Relaxed crystal structures

Ba2Sn3O8 (C2/m), relaxed in r2SCANh:
{"group": "C2/m", "cell": {"a": 12.606, "b": 6.468, "c": 5.457, "beta": 110.02}, "sites": [["Ba", "4i", 0.2821, 0, 0.8317], ["Sn", "2a", 0, 0, 0], ["Sn", "4h", 0, 0.2593, 0.5], ["O", "4i", 0.0909, 0, 0.4031], ["O", "4i", 0.3971, 0, 0.5221], ["O", "8j", 0.0926, 0.2167, 0.885]]}

Ba7CdSn12O32 (Cm), relaxed in r2SCANh:
{"group": "Cm", "cell": {"a": 10.91, "b": 12.89, "c": 12.534, "beta": 110.13}, "sites": [["Ba", "2a", 0, 0, 0], ["Ba", "2a", 0.1731, 0, 0.4431], ["Ba", "2a", 0.5029, 0, 0.0014], ["Ba", "4b", 0.0056, 0.2538, 0.5052], ["Ba", "4b", 0.1709, 0.2486, 0.9367], ["Cd", "2a", 0.6553, 0, 0.3934], ["Sn", "2a", 0.0843, 0, 0.7178], ["Sn", "2a", 0.5871, 0, 0.7206], ["Sn", "4b", 0.0887, 0.2499, 0.2232], ["Sn", "4b", 0.3345, 0.3715, 0.7153], ["Sn", "4b", 0.3373, 0.1194, 0.2223], ["Sn", "4b", 0.337, 0.1299, 0.7222], ["Sn", "4b", 0.3374, 0.3786, 0.225], ["O", "2a", 0.2869, 0, 0.813], ["O", "2a", 0.3243, 0, 0.3246], ["O", "2a", 0.3502, 0, 0.1191], ["O", "2a", 0.385, 0, 0.6314], ["O", "2a", 0.7887, 0, 0.8117], ["O", "2a", 0.8169, 0, 0.328], ["O", "2a", 0.8532, 0, 0.1258], ["O", "2a", 0.8814, 0, 0.6244], ["O", "4b", 0.0276, 0.1084, 0.811], ["O", "4b", 0.0291, 0.1435, 0.3171], ["O", "4b", 0.0298, 0.392, 0.8158], ["O", "4b", 0.036, 0.3644, 0.3174], ["O", "4b", 0.1423, 0.3913, 0.6287], ["O", "4b", 0.1444, 0.1085, 0.6275], ["O", "4b", 0.1438, 0.1411, 0.1295], ["O", "4b", 0.146, 0.3587, 0.1309], ["O", "4b", 0.2902, 0.2478, 0.3138], ["O", "4b", 0.3263, 0.2516, 0.8238], ["O", "4b", 0.347, 0.2479, 0.6165], ["O", "4b", 0.3875, 0.2471, 0.134]]}

Ba7ZnSn12O32 (Cm), relaxed in r2SCANh:
{"group": "Cm", "cell": {"a": 10.901, "b": 12.824, "c": 12.687, "beta": 109.63}, "sites": [["Ba", "2a", 0, 0, 0], ["Ba", "2a", 0.1728, 0, 0.4485], ["Ba", "2a", 0.4968, 0, 0.9984], ["Ba", "4b", 0.0078, 0.26, 0.5083], ["Ba", "4b", 0.1707, 0.2504, 0.9373], ["Zn", "2a", 0.6246, 0, 0.3195], ["Sn", "2a", 0.0847, 0, 0.7216], ["Sn", "2a", 0.5893, 0, 0.7293], ["Sn", "4b", 0.0862, 0.2502, 0.2233], ["Sn", "4b", 0.3314, 0.1196, 0.2212], ["Sn", "4b", 0.3366, 0.13, 0.7247], ["Sn", "4b", 0.3371, 0.3715, 0.7218], ["Sn", "4b", 0.337, 0.3778, 0.2259], ["O", "2a", 0.285, 0, 0.8138], ["O", "2a", 0.3143, 0, 0.3208], ["O", "2a", 0.3479, 0, 0.1201], ["O", "2a", 0.3869, 0, 0.636], ["O", "2a", 0.7906, 0, 0.8195], ["O", "2a", 0.8015, 0, 0.3219], ["O", "2a", 0.8595, 0, 0.1314], ["O", "2a", 0.8853, 0, 0.6361], ["O", "4b", 0.0273, 0.1456, 0.3199], ["O", "4b", 0.0273, 0.393, 0.8218], ["O", "4b", 0.0305, 0.1093, 0.8164], ["O", "4b", 0.0327, 0.371, 0.3108], ["O", "4b", 0.1402, 0.1429, 0.1287], ["O", "4b", 0.1441, 0.1097, 0.6302], ["O", "4b", 0.1441, 0.3866, 0.6445], ["O", "4b", 0.1446, 0.3623, 0.1348], ["O", "4b", 0.2877, 0.2465, 0.3133], ["O", "4b", 0.3282, 0.2502, 0.8281], ["O", "4b", 0.3515, 0.2484, 0.6225], ["O", "4b", 0.3857, 0.2479, 0.136]]}

Ba7BeSn12O32 (Cm), relaxed in r2SCANh:
{"group": "Cm", "cell": {"a": 10.855, "b": 12.751, "c": 12.712, "beta": 109.4}, "sites": [["Ba", "2a", 0, 0, 0], ["Ba", "2a", 0.1717, 0, 0.4475], ["Ba", "2a", 0.4937, 0, 0.9986], ["Ba", "4b", 0.0073, 0.2634, 0.5081], ["Ba", "4b", 0.1702, 0.2493, 0.9375], ["Be", "2a", 0.6154, 0, 0.305], ["Sn", "2a", 0.0837, 0, 0.7199], ["Sn", "2a", 0.5892, 0, 0.7308], ["Sn", "4b", 0.0842, 0.2531, 0.2218], ["Sn", "4b", 0.3292, 0.1178, 0.2183], ["Sn", "4b", 0.3321, 0.3772, 0.2267], ["Sn", "4b", 0.3357, 0.1301, 0.7239], ["Sn", "4b", 0.3369, 0.3715, 0.7217], ["O", "2a", 0.2836, 0, 0.8119], ["O", "2a", 0.3137, 0, 0.3204], ["O", "2a", 0.3321, 0, 0.1105], ["O", "2a", 0.3866, 0, 0.6351], ["O", "2a", 0.7651, 0, 0.3081], ["O", "2a", 0.7906, 0, 0.8202], ["O", "2a", 0.8674, 0, 0.1404], ["O", "2a", 0.8844, 0, 0.6354], ["O", "4b", 0.0226, 0.151, 0.3222], ["O", "4b", 0.0261, 0.3927, 0.8222], ["O", "4b", 0.0301, 0.1094, 0.8152], ["O", "4b", 0.0383, 0.3899, 0.297], ["O", "4b", 0.1361, 0.1411, 0.1313], ["O", "4b", 0.1429, 0.1103, 0.6281], ["O", "4b", 0.1438, 0.3864, 0.6457], ["O", "4b", 0.1455, 0.3567, 0.1248], ["O", "4b", 0.2856, 0.2456, 0.3128], ["O", "4b", 0.3272, 0.2502, 0.8274], ["O", "4b", 0.3517, 0.2486, 0.6219], ["O", "4b", 0.385, 0.245, 0.1372]]}

Ba7MgSn12O32 (Cm), relaxed in r2SCANh:
{"group": "Cm", "cell": {"a": 10.904, "b": 12.833, "c": 12.675, "beta": 109.73}, "sites": [["Ba", "2a", 0, 0, 0], ["Ba", "2a", 0.1724, 0, 0.4475], ["Ba", "2a", 0.4965, 0, 0.9975], ["Ba", "4b", 0.0066, 0.2587, 0.5075], ["Ba", "4b", 0.1702, 0.2505, 0.9372], ["Mg", "2a", 0.6276, 0, 0.3261], ["Sn", "2a", 0.0839, 0, 0.721], ["Sn", "2a", 0.5883, 0, 0.7278], ["Sn", "4b", 0.086, 0.2503, 0.2234], ["Sn", "4b", 0.332, 0.12, 0.2215], ["Sn", "4b", 0.3358, 0.13, 0.724], ["Sn", "4b", 0.336, 0.3715, 0.7209], ["Sn", "4b", 0.3373, 0.3784, 0.2254], ["O", "2a", 0.2845, 0, 0.8133], ["O", "2a", 0.3152, 0, 0.3212], ["O", "2a", 0.3495, 0, 0.121], ["O", "2a", 0.3858, 0, 0.6351], ["O", "2a", 0.7898, 0, 0.8183], ["O", "2a", 0.8042, 0, 0.3222], ["O", "2a", 0.858, 0, 0.1294], ["O", "2a", 0.8841, 0, 0.6346], ["O", "4b", 0.0269, 0.3928, 0.8206], ["O", "4b", 0.0277, 0.1449, 0.3193], ["O", "4b", 0.0296, 0.1093, 0.8156], ["O", "4b", 0.0323, 0.3699, 0.3115], ["O", "4b", 0.1406, 0.1434, 0.1285], ["O", "4b", 0.1433, 0.1095, 0.6297], ["O", "4b", 0.1431, 0.3872, 0.6421], ["O", "4b", 0.1439, 0.3635, 0.1358], ["O", "4b", 0.2877, 0.247, 0.3132], ["O", "4b", 0.3271, 0.2503, 0.8272], ["O", "4b", 0.3501, 0.2485, 0.6215], ["O", "4b", 0.3852, 0.2485, 0.1353]]}

Ba7CaSn12O32 (Cm), relaxed in r2SCANh:
{"group": "Cm", "cell": {"a": 10.897, "b": 12.912, "c": 12.434, "beta": 110.03}, "sites": [["Ba", "2a", 0, 0, 0], ["Ba", "2a", 0.1719, 0, 0.4363], ["Ba", "2a", 0.5051, 0, 0.0004], ["Ba", "4b", 0.0048, 0.2511, 0.5002], ["Ba", "4b", 0.1711, 0.2479, 0.9358], ["Ca", "2a", 0.6648, 0, 0.43], ["Sn", "2a", 0.0856, 0, 0.7143], ["Sn", "2a", 0.5862, 0, 0.7115], ["Sn", "4b", 0.0869, 0.2498, 0.2213], ["Sn", "4b", 0.3332, 0.3798, 0.2229], ["Sn", "4b", 0.3351, 0.3711, 0.711], ["Sn", "4b", 0.3378, 0.1298, 0.7173], ["Sn", "4b", 0.3395, 0.1195, 0.2206], ["O", "2a", 0.2893, 0, 0.8092], ["O", "2a", 0.3289, 0, 0.3248], ["O", "2a", 0.3485, 0, 0.1148], ["O", "2a", 0.385, 0, 0.6244], ["O", "2a", 0.7869, 0, 0.8042], ["O", "2a", 0.8091, 0, 0.3247], ["O", "2a", 0.8479, 0, 0.1205], ["O", "2a", 0.882, 0, 0.6171], ["O", "4b", 0.0257, 0.1422, 0.3143], ["O", "4b", 0.0272, 0.108, 0.8069], ["O", "4b", 0.0318, 0.3907, 0.8072], ["O", "4b", 0.0368, 0.3645, 0.3158], ["O", "4b", 0.1444, 0.1396, 0.1289], ["O", "4b", 0.1436, 0.3559, 0.1244], ["O", "4b", 0.1446, 0.3958, 0.6133], ["O", "4b", 0.1455, 0.1082, 0.6236], ["O", "4b", 0.2886, 0.2484, 0.3122], ["O", "4b", 0.3247, 0.252, 0.8187], ["O", "4b", 0.3461, 0.2484, 0.6109], ["O", "4b", 0.3861, 0.2479, 0.1303]]}

Ba7SrSn12O32 (Cm), relaxed in r2SCANh:
{"group": "Cm", "cell": {"a": 10.902, "b": 12.925, "c": 12.51, "beta": 110.04}, "sites": [["Ba", "2a", 0, 0, 0], ["Ba", "2a", 0.1703, 0, 0.436], ["Ba", "2a", 0.5029, 0, 0.0002], ["Ba", "4b", 0.0023, 0.2503, 0.4996], ["Ba", "4b", 0.1696, 0.2487, 0.9359], ["Sr", "2a", 0.667, 0, 0.4354], ["Sn", "2a", 0.0846, 0, 0.7155], ["Sn", "2a", 0.585, 0, 0.7143], ["Sn", "4b", 0.0856, 0.2498, 0.2197], ["Sn", "4b", 0.3334, 0.3798, 0.2204], ["Sn", "4b", 0.3344, 0.3707, 0.7141], ["Sn", "4b", 0.3359, 0.1297, 0.7174], ["Sn", "4b", 0.3373, 0.1199, 0.2195], ["O", "2a", 0.2874, 0, 0.8088], ["O", "2a", 0.3268, 0, 0.3233], ["O", "2a", 0.3471, 0, 0.1149], ["O", "2a", 0.3837, 0, 0.6255], ["O", "2a", 0.7861, 0, 0.806], ["O", "2a", 0.8154, 0, 0.3227], ["O", "2a", 0.8462, 0, 0.1174], ["O", "2a", 0.8817, 0, 0.6209], ["O", "4b", 0.026, 0.1418, 0.3124], ["O", "4b", 0.0267, 0.1081, 0.8081], ["O", "4b", 0.0294, 0.3911, 0.8085], ["O", "4b", 0.0323, 0.3613, 0.3135], ["O", "4b", 0.1424, 0.3568, 0.1245], ["O", "4b", 0.1432, 0.1404, 0.1273], ["O", "4b", 0.1429, 0.394, 0.6183], ["O", "4b", 0.1436, 0.1082, 0.6242], ["O", "4b", 0.2872, 0.2492, 0.3106], ["O", "4b", 0.3237, 0.2511, 0.8195], ["O", "4b", 0.3454, 0.2491, 0.6126], ["O", "4b", 0.3843, 0.249, 0.1287]]}

Ba7MgSn12O32 (Cm), no spin, relaxed in r2SCANh:
{"group": "Cm", "cell": {"a": 10.913, "b": 12.782, "c": 12.748, "beta": 109.51}, "sites": [["Ba", "2a", 0, 0, 0], ["Ba", "2a", 0.1689, 0, 0.4477], ["Ba", "2a", 0.4896, 0, 0.9893], ["Ba", "4b", 0.0071, 0.263, 0.5053], ["Ba", "4b", 0.1706, 0.2519, 0.9345], ["Mg", "2a", 0.6119, 0, 0.2739], ["Sn", "2a", 0.0837, 0, 0.7199], ["Sn", "2a", 0.5894, 0, 0.7284], ["Sn", "4b", 0.0828, 0.2525, 0.2237], ["Sn", "4b", 0.3267, 0.1208, 0.2193], ["Sn", "4b", 0.335, 0.1301, 0.7215], ["Sn", "4b", 0.3376, 0.3713, 0.7217], ["Sn", "4b", 0.3385, 0.3791, 0.2271], ["O", "2a", 0.2832, 0, 0.8102], ["O", "2a", 0.2993, 0, 0.3127], ["O", "2a", 0.3504, 0, 0.1206], ["O", "2a", 0.3866, 0, 0.6341], ["O", "2a", 0.7907, 0, 0.8197], ["O", "2a", 0.8069, 0, 0.3225], ["O", "2a", 0.86, 0, 0.1298], ["O", "2a", 0.8852, 0, 0.637], ["O", "4b", 0.0254, 0.3931, 0.8197], ["O", "4b", 0.0282, 0.1463, 0.3198], ["O", "4b", 0.0309, 0.1096, 0.8158], ["O", "4b", 0.0241, 0.3723, 0.3068], ["O", "4b", 0.1374, 0.1501, 0.1239], ["O", "4b", 0.1427, 0.1104, 0.6287], ["O", "4b", 0.1448, 0.3855, 0.6459], ["O", "4b", 0.1394, 0.3768, 0.147], ["O", "4b", 0.2845, 0.2474, 0.3111], ["O", "4b", 0.3278, 0.2491, 0.8267], ["O", "4b", 0.3524, 0.249, 0.6217], ["O", "4b", 0.3814, 0.2516, 0.1342]]}
